Relaxed structures: CoAl(110) on Ta2C(0001) (anti-CdI2 structure)

The metal film is strained to fit the substrate, and the learned potential PET-MAD placed it. DFT then relaxed the substrate's upper half and the film's two nearest planes, with the rest of the film rigid.

The substrate's slab alone (16 C and 32 Ta atoms), relaxed in r2SCAN+rVV10:
48
Lattice="-4.6542 2.6871 0 -6.2056 -10.7485 0 0 0 26.7407" pbc="T T F"
Ta -9.307 -7.166 5.5
Ta -6.204 -7.166 5.5
Ta -7.756 -4.479 5.5
Ta -4.653 -4.479 5.5
Ta -6.204 -1.792 5.5
Ta -3.101 -1.792 5.5
Ta -4.653 0.895 5.5
Ta -1.55 0.895 5.5
C -7.756 -8.062 6.71
C -9.308 -5.375 6.71
C -6.205 -5.375 6.71
C -7.756 -2.687 6.71
C -4.653 -2.687 6.71
C -6.205 0 6.71
C -3.102 0 6.71
C -4.653 2.687 6.71
Ta -6.206 -8.957 7.956
Ta -7.757 -6.27 7.956
Ta -4.654 -6.27 7.956
Ta -6.206 -3.583 7.956
Ta -3.103 -3.583 7.956
Ta -4.654 -0.896 7.956
Ta -1.551 -0.896 7.956
Ta -3.103 1.791 7.956
Ta -7.749 -9.856 10.43
Ta -9.3 -7.169 10.43
Ta -6.197 -7.169 10.43
Ta -7.749 -4.482 10.43
Ta -4.646 -4.482 10.43
Ta -6.197 -1.795 10.43
Ta -3.094 -1.795 10.43
Ta -4.646 0.893 10.43
C -10.853 -8.064 11.672
C -7.75 -8.064 11.672
C -9.301 -5.377 11.672
C -6.198 -5.377 11.672
C -7.75 -2.69 11.672
C -4.647 -2.69 11.672
C -6.198 -0.003 11.672
C -3.096 -0.002 11.672
Ta -9.303 -8.959 12.884
Ta -6.2 -8.959 12.884
Ta -7.752 -6.271 12.884
Ta -4.649 -6.271 12.884
Ta -6.2 -3.584 12.884
Ta -3.098 -3.584 12.884
Ta -4.649 -0.897 12.884
Ta -1.546 -0.897 12.884

The strained film alone (24 Al and 24 Co atoms), relaxed in r2SCAN+rVV10:
48
Lattice="-4.6542 2.6871 0 -6.2056 -10.7485 0 0 0 26.7407" pbc="T T F"
Al -6.084 -6.635 14.988
Al -8.411 -5.291 14.988
Al -4.016 -3.052 14.988
Al -6.343 -1.708 14.988
Al -1.947 0.531 14.988
Al -4.274 1.874 14.988
Co -5.955 -9.098 15.168
Co -8.282 -7.755 15.168
Co -3.886 -5.515 15.168
Co -6.213 -4.172 15.168
Co -1.818 -1.932 15.168
Co -4.145 -0.589 15.168
Al -7.119 -8.427 17.094
Co -4.921 -7.307 17.105
Al -9.446 -7.083 17.094
Co -7.248 -5.963 17.105
Al -5.05 -4.844 17.094
Co -2.852 -3.724 17.105
Al -7.377 -3.5 17.094
Co -5.179 -2.38 17.105
Al -2.982 -1.261 17.094
Co -0.784 -0.141 17.105
Al -5.309 0.083 17.094
Co -3.111 1.202 17.105
Co -5.955 -9.099 19.104
Co -8.283 -7.755 19.104
Al -6.085 -6.635 19.104
Co -3.887 -5.516 19.104
Al -8.412 -5.292 19.104
Co -6.214 -4.172 19.104
Al -4.016 -3.053 19.104
Co -1.818 -1.933 19.104
Al -6.343 -1.709 19.104
Co -4.145 -0.589 19.104
Al -1.948 0.53 19.104
Al -4.275 1.874 19.104
Al -7.119 -8.427 21.096
Co -4.921 -7.307 21.096
Al -9.446 -7.083 21.096
Co -7.248 -5.964 21.096
Al -5.05 -4.844 21.096
Co -2.853 -3.724 21.096
Al -7.377 -3.5 21.096
Co -5.18 -2.381 21.096
Al -2.982 -1.261 21.096
Co -0.784 -0.142 21.096
Al -5.309 0.082 21.096
Co -3.111 1.202 21.096
